Relaxed structures from a DFT study of C at the coincidence interface of Mo(110) with N-terminated TiN(111)

They can include metastable forms and reference structures, such as a clean host or a free molecule. Learned potentials proposed many of the starting structures, and made any amorphous part.

A slab (CMo82N52Ti39), relaxed in r2SCAN with the first 40 atoms held:
174
Lattice="7.2762 2.5725 0 -1.819 12.8626 0 0 0 32.88" pbc="T T F"
Ti 1.447 0.794 12.41
Ti 2.827 3.326 12.444
Ti 5.783 3.336 12.438
Ti 1.125 11.125 12.406
Ti 4.052 11.103 12.439
Ti 2.544 13.684 12.387
Ti 5.472 13.695 12.376
Ti -0.108 3.313 12.483
Ti 4.223 5.902 12.506
Ti -0.28 8.522 12.495
Ti 5.615 8.504 12.55
Ti 1.272 5.947 12.568
Ti 2.655 8.497 12.605
N 1.364 2.379 13.618
N 4.292 2.438 13.577
N 1.12 12.862 13.637
N 5.439 15.36 13.578
N 2.763 4.922 13.72
N 5.657 4.893 13.733
N -0.326 10.363 13.742
N 4.077 12.933 13.737
N -0.099 4.889 13.768
N 4.308 7.502 13.803
N 2.532 10.395 13.789
N 5.403 10.395 13.829
N 1.118 7.726 13.937
Mo 1.327 3.854 15.044
Mo 4.039 3.883 15.068
Mo 5.771 6.43 15.09
Mo 2.882 6.502 15.072
Mo 1.113 11.383 15.127
Mo 5.624 13.909 15.115
Mo 2.06 1.147 15.241
Mo 6.667 3.719 15.226
Mo -0.511 8.806 15.199
Mo 3.935 11.397 15.161
Mo 2.918 13.994 15.183
Mo 0.17 6.25 15.302
Mo 4.79 8.903 15.285
Mo 2.164 9.014 15.379
N 1.363 2.516 6.519
N 4.303 2.508 6.507
N 5.698 5.094 6.538
N -0.303 10.194 6.533
N 1.09 12.778 6.503
N 4.032 12.771 6.515
N 5.425 15.36 6.5
N -0.176 5.085 6.577
N 2.76 5.092 6.558
N 1.23 7.635 6.588
N 4.164 7.645 6.587
N 2.635 10.193 6.555
N 5.572 10.198 6.574
Ti -0.105 1.63 7.283
Ti 2.834 1.625 7.274
Ti 1.299 4.21 7.331
Ti 4.235 4.208 7.304
Ti -0.384 11.911 7.28
Ti 2.557 11.912 7.297
Ti 5.498 11.915 7.322
Ti 3.952 14.485 7.274
Ti -0.235 6.781 7.385
Ti 2.702 6.784 7.379
Ti 5.639 6.787 7.36
Ti 1.163 9.346 7.35
Ti 4.103 9.349 7.372
N 1.432 0.797 8.807
N 2.82 3.379 8.849
N 5.766 3.375 8.823
N 1.158 11.055 8.845
N 2.554 13.647 8.806
N 5.497 13.635 8.82
N -0.118 3.372 8.877
N 1.287 5.933 8.917
N 4.218 5.938 8.901
N -0.246 8.485 8.899
N 2.691 8.492 8.92
N 5.625 8.498 8.921
N 4.093 11.053 8.873
Ti 1.372 2.463 9.946
Ti 5.439 15.339 9.949
Ti 4.321 2.474 9.951
Ti 5.704 5.048 9.968
Ti 2.76 5.055 10.002
Ti -0.303 10.201 9.984
Ti 2.642 10.196 10.017
Ti 1.105 12.768 9.954
Ti 4.034 12.773 9.965
Ti -0.168 5.066 10.06
Ti 1.248 7.634 10.095
Ti 4.176 7.642 10.089
Ti 5.59 10.205 10.05
N -0.066 1.633 11.197
N 2.874 1.64 11.173
N 4.272 4.203 11.227
N -0.345 11.934 11.176
N 2.589 11.936 11.207
N 5.526 11.935 11.243
N 3.993 14.505 11.169
N 1.329 4.203 11.272
N -0.211 6.778 11.333
N 2.728 6.773 11.337
N 5.67 6.769 11.3
N 1.194 9.359 11.295
N 4.12 9.353 11.329
Mo 2.98 2.504 17.342
Mo 5.729 2.484 17.35
Mo 0.259 2.508 17.375
Mo 2.1 5.073 17.38
Mo 4.812 5.087 17.372
Mo -0.624 12.752 17.382
Mo 2.092 12.76 17.414
Mo 4.813 12.762 17.426
Mo -0.645 5.046 17.466
Mo 1.179 7.626 17.491
Mo 3.913 7.621 17.477
Mo 0.248 10.21 17.456
Mo 2.995 10.237 17.518
Mo 5.719 10.223 17.489
Mo 2.081 1.204 19.625
Mo 1.199 3.766 19.638
Mo 3.919 3.769 19.619
Mo 6.638 3.779 19.616
Mo 3.029 6.33 19.635
Mo 5.743 6.332 19.644
Mo 2.973 14.068 19.644
Mo 0.266 6.338 19.666
Mo -0.655 8.93 19.695
Mo 4.819 8.927 19.689
Mo 2.078 8.955 19.684
Mo -1.57 11.5 19.672
Mo 1.136 11.506 19.686
Mo 3.891 11.511 19.689
Mo 1.281 7.564 21.77
Mo 0.257 2.488 21.865
Mo 2.973 2.489 21.881
Mo 5.685 2.497 21.881
Mo 2.094 5.039 21.872
Mo -0.634 5.069 21.876
Mo 4.815 5.058 21.866
Mo 3.941 7.634 21.853
Mo 3.004 10.223 21.87
Mo 5.757 10.26 21.948
Mo -0.678 12.793 21.892
Mo 2.039 12.779 21.898
Mo 4.754 12.81 21.895
Mo 0.214 10.177 22.031
C 0.028 8.453 23.265
Mo 2.108 8.899 24.036
Mo 2.068 1.213 24.138
Mo 1.13 3.795 24.124
Mo 3.868 3.783 24.128
Mo 6.59 3.791 24.111
Mo 2.971 6.344 24.122
Mo 5.716 6.373 24.121
Mo 0.222 6.502 24.147
Mo 4.792 8.924 24.123
Mo -1.605 11.537 24.117
Mo 2.956 14.072 24.136
Mo 3.913 11.523 24.159
Mo 1.227 11.589 24.164
Mo -0.239 9.401 25.125
Mo 2.827 10.029 26.142
Mo -0.756 12.723 26.127
Mo 0.254 2.517 26.249
Mo 5.728 2.549 26.199
Mo 2.931 2.567 26.206
Mo 4.816 5.084 26.238
Mo 3.802 7.651 26.24
Mo 4.765 12.775 26.175
Mo -0.697 5.066 26.279
Mo 2.043 5.057 26.25
Mo 5.524 10.072 26.299
Mo 1.104 7.545 26.361

A slab (Mo82N52Ti39), relaxed in r2SCAN with the first 40 atoms held:
173
Lattice="7.2762 2.5725 0 -1.819 12.8626 0 0 0 32.88" pbc="T T F"
Ti 1.447 0.794 12.41
Ti 2.827 3.326 12.444
Ti 5.784 3.336 12.438
Ti 1.125 11.125 12.405
Ti 4.052 11.103 12.439
Ti 2.544 13.684 12.387
Ti 5.472 13.695 12.376
Ti -0.108 3.313 12.483
Ti 4.223 5.902 12.506
Ti -0.279 8.522 12.495
Ti 5.615 8.504 12.55
Ti 1.272 5.947 12.568
Ti 2.655 8.497 12.605
N 1.364 2.379 13.618
N 4.292 2.438 13.577
N 1.12 12.861 13.637
N 5.439 15.36 13.578
N 2.763 4.922 13.72
N 5.657 4.893 13.733
N -0.326 10.362 13.742
N 4.077 12.933 13.737
N -0.099 4.889 13.768
N 4.308 7.502 13.803
N 2.532 10.395 13.789
N 5.403 10.395 13.829
N 1.118 7.726 13.937
Mo 1.327 3.854 15.044
Mo 4.04 3.883 15.068
Mo 5.771 6.43 15.09
Mo 2.882 6.503 15.072
Mo 1.113 11.383 15.127
Mo 5.625 13.909 15.115
Mo 2.06 1.147 15.241
Mo 6.667 3.718 15.226
Mo -0.511 8.806 15.199
Mo 3.936 11.397 15.161
Mo 2.918 13.994 15.183
Mo 0.17 6.25 15.302
Mo 4.791 8.903 15.285
Mo 2.165 9.014 15.379
N 1.363 2.517 6.519
N 4.303 2.508 6.507
N 5.698 5.094 6.538
N -0.303 10.194 6.533
N 1.09 12.778 6.503
N 4.032 12.771 6.515
N 5.425 15.36 6.5
N -0.176 5.085 6.577
N 2.76 5.092 6.558
N 1.231 7.635 6.587
N 4.165 7.645 6.587
N 2.636 10.193 6.555
N 5.572 10.198 6.574
Ti -0.105 1.63 7.283
Ti 2.834 1.625 7.273
Ti 1.299 4.21 7.331
Ti 4.235 4.208 7.304
Ti 1.163 9.346 7.35
Ti -0.384 11.911 7.28
Ti 2.557 11.912 7.297
Ti 5.498 11.915 7.321
Ti 3.952 14.485 7.273
Ti -0.235 6.781 7.385
Ti 2.702 6.784 7.379
Ti 5.639 6.787 7.36
Ti 4.104 9.349 7.372
N 1.431 0.797 8.807
N 2.82 3.378 8.849
N 5.766 3.375 8.823
N 1.159 11.055 8.845
N 2.553 13.647 8.806
N 5.497 13.635 8.82
N -0.118 3.372 8.877
N 1.287 5.934 8.917
N 4.218 5.938 8.901
N -0.246 8.485 8.899
N 2.691 8.492 8.92
N 5.625 8.498 8.921
N 4.093 11.053 8.873
Ti 1.373 2.464 9.946
Ti 5.439 15.339 9.949
Ti 4.321 2.474 9.951
Ti 5.706 5.049 9.968
Ti 2.761 5.055 10.002
Ti -0.303 10.201 9.984
Ti 2.642 10.196 10.017
Ti 5.59 10.205 10.05
Ti 1.106 12.769 9.954
Ti 4.034 12.773 9.965
Ti -0.167 5.067 10.06
Ti 1.248 7.635 10.094
Ti 4.177 7.643 10.088
N -0.066 1.633 11.197
N 2.874 1.64 11.173
N 4.273 4.204 11.227
N -0.345 11.934 11.176
N 2.589 11.935 11.207
N 5.526 11.935 11.243
N 3.994 14.505 11.169
N 1.328 4.203 11.272
N -0.211 6.778 11.332
N 2.729 6.773 11.337
N 5.67 6.769 11.3
N 1.194 9.359 11.294
N 4.12 9.353 11.329
Mo 2.981 2.507 17.337
Mo 5.729 2.485 17.345
Mo 0.259 2.508 17.377
Mo 2.099 5.075 17.387
Mo 4.808 5.093 17.378
Mo -0.623 12.751 17.377
Mo 2.094 12.76 17.412
Mo 4.813 12.761 17.417
Mo -0.643 5.047 17.467
Mo 1.177 7.625 17.493
Mo 3.909 7.622 17.482
Mo 0.25 10.207 17.455
Mo 2.995 10.231 17.518
Mo 5.718 10.218 17.494
Mo 2.086 1.199 19.624
Mo 1.197 3.763 19.636
Mo 3.922 3.767 19.622
Mo 6.64 3.774 19.608
Mo 5.738 6.333 19.649
Mo 2.978 14.068 19.639
Mo 0.269 6.341 19.679
Mo 3.004 6.338 19.662
Mo -0.66 8.92 19.684
Mo 2.071 8.929 19.695
Mo 4.814 8.912 19.687
Mo -1.576 11.497 19.658
Mo 1.147 11.5 19.675
Mo 3.884 11.501 19.687
Mo 0.268 2.475 21.858
Mo 2.989 2.479 21.876
Mo 5.707 2.479 21.886
Mo 2.094 5.049 21.864
Mo 4.817 5.047 21.855
Mo -0.631 5.052 21.872
Mo 1.179 7.636 21.897
Mo 3.911 7.632 21.878
Mo 0.266 10.23 21.919
Mo 3 10.201 21.887
Mo 5.732 10.22 21.903
Mo -0.67 12.792 21.869
Mo 2.062 12.775 21.903
Mo 4.801 12.787 21.899
Mo 2.084 1.183 24.131
Mo 1.168 3.763 24.1
Mo 3.881 3.771 24.117
Mo 6.597 3.771 24.086
Mo 0.289 6.34 24.123
Mo 3.007 6.343 24.104
Mo 5.728 6.34 24.113
Mo 2.076 8.935 24.144
Mo 4.845 8.916 24.1
Mo -1.538 11.47 24.149
Mo 1.164 11.492 24.084
Mo 3.872 11.515 24.147
Mo 2.98 14.049 24.148
Mo -0.644 8.933 24.163
Mo 4.793 12.771 26.124
Mo 2.967 2.543 26.197
Mo 5.745 2.538 26.205
Mo -0.651 5.046 26.235
Mo 4.83 5.067 26.232
Mo 1.205 7.571 26.201
Mo 3.157 10.095 26.213
Mo 5.698 10.157 26.209
Mo -0.813 12.877 26.205
Mo 0.302 2.472 26.25
Mo 2.091 5.056 26.254
Mo 3.872 7.645 26.252

A slab (Mo82N52Ti39), relaxed in r2SCAN with the first 40 atoms held:
173
Lattice="7.2762 2.5725 0 -1.819 12.8626 0 0 0 32.88" pbc="T T F"
Ti 1.447 0.794 12.41
Ti 2.827 3.326 12.444
Ti 5.783 3.336 12.438
Ti 1.125 11.125 12.406
Ti 4.052 11.103 12.439
Ti 2.544 13.684 12.387
Ti 5.472 13.695 12.376
Ti -0.108 3.313 12.483
Ti 4.223 5.902 12.506
Ti -0.28 8.522 12.495
Ti 5.615 8.504 12.55
Ti 1.272 5.947 12.568
Ti 2.655 8.497 12.605
N 1.364 2.379 13.618
N 4.292 2.438 13.577
N 1.12 12.862 13.637
N 5.439 15.36 13.578
N 2.763 4.922 13.72
N 5.657 4.893 13.733
N -0.326 10.363 13.742
N 4.077 12.933 13.737
N -0.099 4.889 13.768
N 4.308 7.502 13.803
N 2.532 10.395 13.789
N 5.403 10.395 13.829
N 1.118 7.726 13.937
Mo 1.327 3.854 15.044
Mo 4.039 3.883 15.068
Mo 5.771 6.43 15.09
Mo 2.882 6.502 15.072
Mo 1.113 11.383 15.127
Mo 5.624 13.909 15.115
Mo 2.06 1.147 15.241
Mo 6.667 3.719 15.226
Mo -0.511 8.806 15.199
Mo 3.935 11.397 15.161
Mo 2.918 13.994 15.183
Mo 0.17 6.25 15.302
Mo 4.79 8.903 15.285
Mo 2.164 9.014 15.379
N 1.363 2.516 6.519
N 4.303 2.508 6.506
N 5.698 5.094 6.538
N -0.303 10.194 6.532
N 1.09 12.778 6.502
N 4.032 12.771 6.514
N 5.425 15.36 6.5
N -0.176 5.085 6.577
N 2.76 5.092 6.558
N 1.231 7.635 6.587
N 4.165 7.645 6.587
N 2.635 10.193 6.555
N 5.572 10.198 6.574
Ti -0.105 1.63 7.282
Ti 2.834 1.625 7.273
Ti 1.299 4.21 7.33
Ti 4.235 4.208 7.304
Ti 1.163 9.346 7.35
Ti -0.384 11.911 7.28
Ti 2.557 11.912 7.297
Ti 5.498 11.915 7.321
Ti 3.952 14.485 7.273
Ti -0.235 6.782 7.384
Ti 2.702 6.784 7.378
Ti 5.639 6.787 7.359
Ti 4.104 9.35 7.372
N 1.431 0.797 8.807
N 2.82 3.378 8.849
N 5.766 3.375 8.822
N 1.158 11.055 8.845
N 2.554 13.647 8.806
N 5.497 13.635 8.82
N -0.118 3.372 8.877
N 1.287 5.933 8.917
N 4.218 5.938 8.901
N -0.246 8.485 8.899
N 2.691 8.492 8.92
N 5.625 8.498 8.921
N 4.093 11.053 8.873
Ti 1.373 2.463 9.946
Ti 5.439 15.339 9.949
Ti 4.321 2.475 9.951
Ti 5.706 5.049 9.968
Ti 2.761 5.056 10.002
Ti -0.304 10.202 9.984
Ti 2.642 10.196 10.017
Ti 5.59 10.205 10.05
Ti 1.106 12.769 9.954
Ti 4.034 12.773 9.964
Ti -0.167 5.066 10.059
Ti 1.248 7.635 10.094
Ti 4.177 7.643 10.088
N -0.066 1.633 11.196
N 2.874 1.64 11.173
N 4.273 4.204 11.227
N -0.345 11.934 11.176
N 2.589 11.936 11.207
N 5.526 11.936 11.243
N 3.994 14.505 11.169
N 1.328 4.203 11.272
N -0.211 6.778 11.333
N 2.729 6.773 11.337
N 5.67 6.769 11.3
N 1.194 9.359 11.295
N 4.12 9.353 11.329
Mo 2.981 2.507 17.337
Mo 5.729 2.486 17.345
Mo 0.258 2.509 17.377
Mo 2.099 5.075 17.387
Mo 4.808 5.093 17.378
Mo -0.623 12.751 17.377
Mo 2.094 12.76 17.411
Mo 4.813 12.761 17.417
Mo -0.643 5.047 17.467
Mo 1.177 7.626 17.493
Mo 3.909 7.622 17.482
Mo 0.25 10.207 17.455
Mo 2.994 10.232 17.518
Mo 5.718 10.219 17.494
Mo 2.086 1.199 19.624
Mo 1.197 3.764 19.636
Mo 3.922 3.768 19.622
Mo 6.639 3.774 19.608
Mo 5.737 6.333 19.648
Mo 2.978 14.068 19.639
Mo 0.269 6.341 19.679
Mo 3.004 6.339 19.662
Mo -0.66 8.921 19.683
Mo 2.071 8.929 19.695
Mo 4.814 8.912 19.687
Mo -1.576 11.498 19.658
Mo 1.147 11.5 19.675
Mo 3.884 11.502 19.686
Mo 0.268 2.476 21.858
Mo 2.989 2.479 21.875
Mo 5.706 2.479 21.886
Mo 2.094 5.05 21.864
Mo 4.817 5.047 21.855
Mo -0.632 5.052 21.872
Mo 1.179 7.637 21.897
Mo 3.911 7.632 21.878
Mo 0.266 10.23 21.918
Mo 3 10.202 21.887
Mo 5.732 10.22 21.902
Mo -0.67 12.792 21.868
Mo 2.062 12.776 21.903
Mo 4.8 12.787 21.898
Mo 2.084 1.184 24.13
Mo 1.168 3.763 24.1
Mo 3.881 3.771 24.117
Mo 6.598 3.771 24.086
Mo 0.288 6.34 24.123
Mo 3.006 6.343 24.104
Mo 5.727 6.341 24.113
Mo 2.075 8.935 24.144
Mo 4.845 8.916 24.1
Mo -1.539 11.47 24.148
Mo 1.163 11.492 24.084
Mo 3.871 11.515 24.147
Mo 2.98 14.05 24.147
Mo -0.644 8.934 24.163
Mo 4.789 12.77 26.124
Mo 0.302 2.473 26.249
Mo 2.967 2.544 26.197
Mo 5.745 2.538 26.205
Mo -0.651 5.046 26.233
Mo 4.831 5.067 26.232
Mo 1.205 7.571 26.201
Mo 3.158 10.094 26.214
Mo 5.698 10.158 26.21
Mo -0.812 12.877 26.202
Mo 2.093 5.056 26.254
Mo 3.873 7.645 26.252

A slab (CMo82N52Ti39), relaxed in r2SCAN with the first 40 atoms held:
174
Lattice="7.2762 2.5725 0 -1.819 12.8626 0 0 0 32.88" pbc="T T F"
Ti 1.447 0.794 12.41
Ti 2.827 3.326 12.444
Ti 5.783 3.336 12.438
Ti 1.125 11.125 12.406
Ti 4.052 11.103 12.439
Ti 2.544 13.684 12.387
Ti 5.472 13.695 12.376
Ti -0.108 3.313 12.483
Ti 4.223 5.902 12.506
Ti -0.28 8.522 12.495
Ti 5.615 8.504 12.55
Ti 1.272 5.947 12.568
Ti 2.655 8.497 12.605
N 1.364 2.379 13.618
N 4.292 2.438 13.577
N 1.12 12.862 13.637
N 5.439 15.36 13.578
N 2.763 4.922 13.72
N 5.657 4.893 13.733
N -0.326 10.363 13.742
N 4.077 12.933 13.737
N -0.099 4.889 13.768
N 4.308 7.502 13.803
N 2.532 10.395 13.789
N 5.403 10.395 13.829
N 1.118 7.726 13.937
Mo 1.327 3.854 15.044
Mo 4.039 3.883 15.068
Mo 5.771 6.43 15.09
Mo 2.882 6.502 15.072
Mo 1.113 11.383 15.127
Mo 5.624 13.909 15.115
Mo 2.06 1.147 15.241
Mo 6.667 3.719 15.226
Mo -0.511 8.806 15.199
Mo 3.935 11.397 15.161
Mo 2.918 13.994 15.183
Mo 0.17 6.25 15.302
Mo 4.79 8.903 15.285
Mo 2.164 9.014 15.379
N 1.363 2.516 6.519
N 4.303 2.508 6.507
N 5.699 5.094 6.538
N -0.303 10.194 6.532
N 1.09 12.779 6.503
N 4.032 12.771 6.515
N 5.425 15.36 6.5
N -0.177 5.085 6.577
N 2.76 5.092 6.557
N 1.231 7.635 6.588
N 4.164 7.646 6.587
N 2.636 10.193 6.555
N 5.572 10.198 6.574
Ti -0.105 1.63 7.283
Ti 2.834 1.625 7.274
Ti 1.299 4.21 7.33
Ti 4.235 4.208 7.303
Ti -0.384 11.911 7.279
Ti 2.557 11.912 7.296
Ti 5.499 11.915 7.321
Ti 3.953 14.485 7.274
Ti -0.235 6.782 7.385
Ti 2.702 6.784 7.379
Ti 5.639 6.787 7.359
Ti 1.163 9.346 7.35
Ti 4.104 9.349 7.373
N 1.431 0.797 8.807
N 2.819 3.378 8.849
N 5.766 3.375 8.823
N 1.159 11.055 8.845
N 2.554 13.647 8.806
N 5.497 13.635 8.82
N -0.118 3.372 8.877
N 1.287 5.933 8.917
N 4.218 5.938 8.902
N -0.246 8.485 8.899
N 2.691 8.492 8.92
N 5.625 8.498 8.921
N 4.093 11.053 8.874
Ti 1.373 2.464 9.946
Ti 5.44 15.339 9.95
Ti 4.321 2.475 9.951
Ti 5.705 5.049 9.968
Ti 2.76 5.055 10.002
Ti -0.304 10.202 9.984
Ti 2.643 10.196 10.017
Ti 1.106 12.768 9.954
Ti 4.033 12.773 9.964
Ti -0.167 5.066 10.059
Ti 1.249 7.635 10.095
Ti 4.177 7.643 10.089
Ti 5.592 10.205 10.05
N -0.066 1.633 11.197
N 2.874 1.64 11.174
N 4.273 4.204 11.227
N -0.345 11.934 11.176
N 2.589 11.936 11.207
N 5.526 11.936 11.243
N 3.993 14.505 11.169
N 1.329 4.204 11.272
N -0.211 6.778 11.333
N 2.729 6.773 11.337
N 5.67 6.769 11.3
N 1.194 9.359 11.295
N 4.12 9.353 11.33
Mo 2.982 2.506 17.345
Mo 5.73 2.489 17.344
Mo 0.26 2.509 17.376
Mo 2.103 5.073 17.384
Mo 4.811 5.09 17.376
Mo -0.623 12.754 17.381
Mo 2.092 12.763 17.412
Mo 4.813 12.765 17.423
Mo -0.644 5.047 17.466
Mo 1.18 7.628 17.495
Mo 3.912 7.62 17.477
Mo 0.25 10.213 17.453
Mo 2.997 10.234 17.518
Mo 5.719 10.219 17.491
Mo 2.088 1.206 19.624
Mo 1.198 3.764 19.638
Mo 3.929 3.766 19.629
Mo 6.646 3.771 19.62
Mo 5.74 6.335 19.647
Mo 2.979 14.066 19.648
Mo 0.277 6.339 19.672
Mo 3.013 6.334 19.653
Mo -0.66 8.926 19.671
Mo 2.074 8.932 19.687
Mo 4.812 8.921 19.692
Mo -1.58 11.506 19.662
Mo 1.148 11.51 19.676
Mo 3.882 11.513 19.68
Mo 0.274 2.477 21.863
Mo 2.991 2.483 21.874
Mo 5.716 2.48 21.909
Mo -0.631 5.054 21.865
Mo 2.099 5.051 21.857
Mo 4.822 5.056 21.863
Mo 1.197 7.627 21.862
Mo 3.908 7.633 21.875
Mo 0.266 10.245 21.895
Mo 2.994 10.227 21.901
Mo 5.714 10.216 21.873
Mo -0.658 12.782 21.903
Mo 2.075 12.799 21.916
Mo 4.802 12.79 21.911
Mo -0.549 8.87 23.992
Mo 2.07 1.173 24.148
Mo 1.167 3.775 24.093
Mo 3.87 3.783 24.108
Mo 6.597 3.785 24.121
Mo 0.283 6.33 24.107
Mo 3.006 6.352 24.113
Mo 5.719 6.358 24.111
Mo 2.122 8.947 24.136
Mo 4.835 8.94 24.112
Mo 2.96 14.091 24.137
Mo -1.608 11.463 24.247
Mo 1.175 11.486 24.174
Mo 3.927 11.563 24.21
C 5.45 12.285 25.581
Mo 0.293 2.557 26.241
Mo 2.921 2.591 26.232
Mo 5.704 2.673 26.188
Mo -0.643 5.06 26.239
Mo 4.84 5.085 26.248
Mo 1.146 7.617 26.214
Mo 0.132 10.135 26.175
Mo 2.977 10.057 26.219
Mo 5.705 10.266 26.192
Mo -0.657 12.853 26.192
Mo 2.128 5.068 26.259
Mo 3.896 7.659 26.259

A slab (Mo82N52Ti39), relaxed in r2SCAN with the first 40 atoms held:
173
Lattice="7.2762 2.5725 0 -1.819 12.8626 0 0 0 32.88" pbc="T T F"
Ti 1.447 0.794 12.41
Ti 2.827 3.326 12.444
Ti 5.783 3.336 12.438
Ti 1.125 11.125 12.406
Ti 4.052 11.103 12.439
Ti 2.544 13.684 12.387
Ti 5.472 13.695 12.376
Ti -0.108 3.313 12.483
Ti 4.223 5.902 12.506
Ti -0.28 8.522 12.495
Ti 5.615 8.504 12.55
Ti 1.272 5.947 12.568
Ti 2.655 8.497 12.605
N 1.364 2.379 13.618
N 4.292 2.438 13.577
N 1.12 12.862 13.637
N 5.439 15.36 13.578
N 2.763 4.922 13.72
N 5.657 4.893 13.733
N -0.326 10.363 13.742
N 4.077 12.933 13.737
N -0.099 4.889 13.768
N 4.308 7.502 13.803
N 2.532 10.395 13.789
N 5.403 10.395 13.829
N 1.118 7.726 13.937
Mo 1.327 3.854 15.044
Mo 4.039 3.883 15.068
Mo 5.771 6.43 15.09
Mo 2.882 6.502 15.072
Mo 1.113 11.383 15.127
Mo 5.624 13.909 15.115
Mo 2.06 1.147 15.241
Mo 6.667 3.719 15.226
Mo -0.511 8.806 15.199
Mo 3.935 11.397 15.161
Mo 2.918 13.994 15.183
Mo 0.17 6.25 15.302
Mo 4.79 8.903 15.285
Mo 2.164 9.014 15.379
N 1.363 2.516 6.519
N 4.303 2.508 6.507
N 5.698 5.094 6.539
N -0.303 10.194 6.533
N 1.09 12.778 6.503
N 4.032 12.771 6.515
N 5.425 15.36 6.5
N -0.176 5.085 6.577
N 2.76 5.092 6.558
N 1.231 7.635 6.588
N 4.165 7.645 6.587
N 2.636 10.193 6.556
N 5.572 10.198 6.574
Ti -0.105 1.63 7.283
Ti 2.834 1.625 7.273
Ti 1.299 4.21 7.331
Ti 4.235 4.208 7.304
Ti -0.384 11.911 7.28
Ti 2.557 11.912 7.297
Ti 5.499 11.915 7.321
Ti 3.953 14.485 7.274
Ti -0.235 6.782 7.385
Ti 2.702 6.784 7.379
Ti 5.639 6.786 7.36
Ti 1.163 9.346 7.35
Ti 4.104 9.349 7.372
N 1.431 0.797 8.807
N 2.82 3.378 8.849
N 5.766 3.375 8.823
N 1.159 11.055 8.845
N 2.554 13.647 8.806
N 5.497 13.635 8.82
N -0.118 3.372 8.877
N 1.287 5.933 8.917
N 4.218 5.938 8.902
N -0.246 8.485 8.899
N 2.691 8.492 8.92
N 5.625 8.498 8.921
N 4.093 11.053 8.874
Ti 1.372 2.463 9.946
Ti 5.439 15.339 9.95
Ti 4.321 2.474 9.951
Ti 5.705 5.049 9.969
Ti 2.761 5.055 10.002
Ti -0.304 10.202 9.984
Ti 2.642 10.196 10.018
Ti 5.591 10.205 10.05
Ti 1.106 12.769 9.954
Ti 4.034 12.773 9.965
Ti -0.167 5.067 10.06
Ti 1.248 7.635 10.095
Ti 4.177 7.643 10.088
N -0.066 1.634 11.197
N 2.874 1.64 11.173
N 4.272 4.203 11.227
N -0.345 11.934 11.176
N 2.589 11.936 11.207
N 5.525 11.936 11.243
N 3.993 14.505 11.169
N 1.329 4.204 11.273
N -0.211 6.778 11.333
N 2.729 6.773 11.338
N 5.67 6.769 11.3
N 1.194 9.359 11.295
N 4.12 9.353 11.33
Mo 2.982 2.505 17.343
Mo 5.733 2.486 17.342
Mo 0.262 2.508 17.373
Mo 2.103 5.072 17.384
Mo 4.811 5.09 17.379
Mo -0.619 12.751 17.379
Mo 2.097 12.759 17.409
Mo 4.816 12.761 17.422
Mo -0.644 5.047 17.469
Mo 1.182 7.626 17.497
Mo 3.914 7.617 17.477
Mo 0.252 10.209 17.452
Mo 2.999 10.229 17.519
Mo 5.722 10.216 17.492
Mo 2.092 1.203 19.614
Mo 1.201 3.763 19.639
Mo 3.931 3.764 19.623
Mo 6.652 3.768 19.617
Mo 5.743 6.333 19.647
Mo 2.982 14.063 19.641
Mo 0.28 6.336 19.679
Mo 3.014 6.334 19.659
Mo -0.657 8.92 19.673
Mo 2.075 8.921 19.689
Mo 4.815 8.919 19.7
Mo -1.571 11.495 19.661
Mo 1.153 11.501 19.679
Mo 3.891 11.503 19.681
Mo 0.281 2.475 21.86
Mo 2.995 2.479 21.871
Mo 5.717 2.477 21.889
Mo -0.628 5.048 21.869
Mo 2.105 5.048 21.859
Mo 4.829 5.045 21.858
Mo 1.183 7.633 21.884
Mo 3.917 7.627 21.877
Mo 0.272 10.221 21.909
Mo 3.005 10.223 21.91
Mo 5.735 10.213 21.891
Mo -0.653 12.775 21.895
Mo 2.08 12.794 21.892
Mo 4.811 12.781 21.898
Mo 2.099 1.171 24.131
Mo 1.17 3.769 24.099
Mo 3.891 3.765 24.11
Mo 6.618 3.773 24.107
Mo 0.296 6.337 24.104
Mo 3.013 6.333 24.109
Mo 5.732 6.343 24.108
Mo -0.649 8.948 24.145
Mo 2.113 8.911 24.122
Mo 4.845 8.916 24.12
Mo 3.891 11.5 24.136
Mo 3.015 14.055 24.125
Mo -1.567 11.488 24.152
Mo 1.197 11.494 24.159
Mo 0.304 2.533 26.234
Mo 2.972 2.576 26.201
Mo 5.749 2.602 26.167
Mo 4.871 5.062 26.24
Mo 1.164 7.58 26.233
Mo 3.879 7.622 26.241
Mo 2.988 10.082 26.174
Mo 5.77 10.107 26.206
Mo 0.3 10.197 26.154
Mo -0.67 12.787 26.15
Mo -0.639 5.055 26.255
Mo 2.113 5.054 26.252
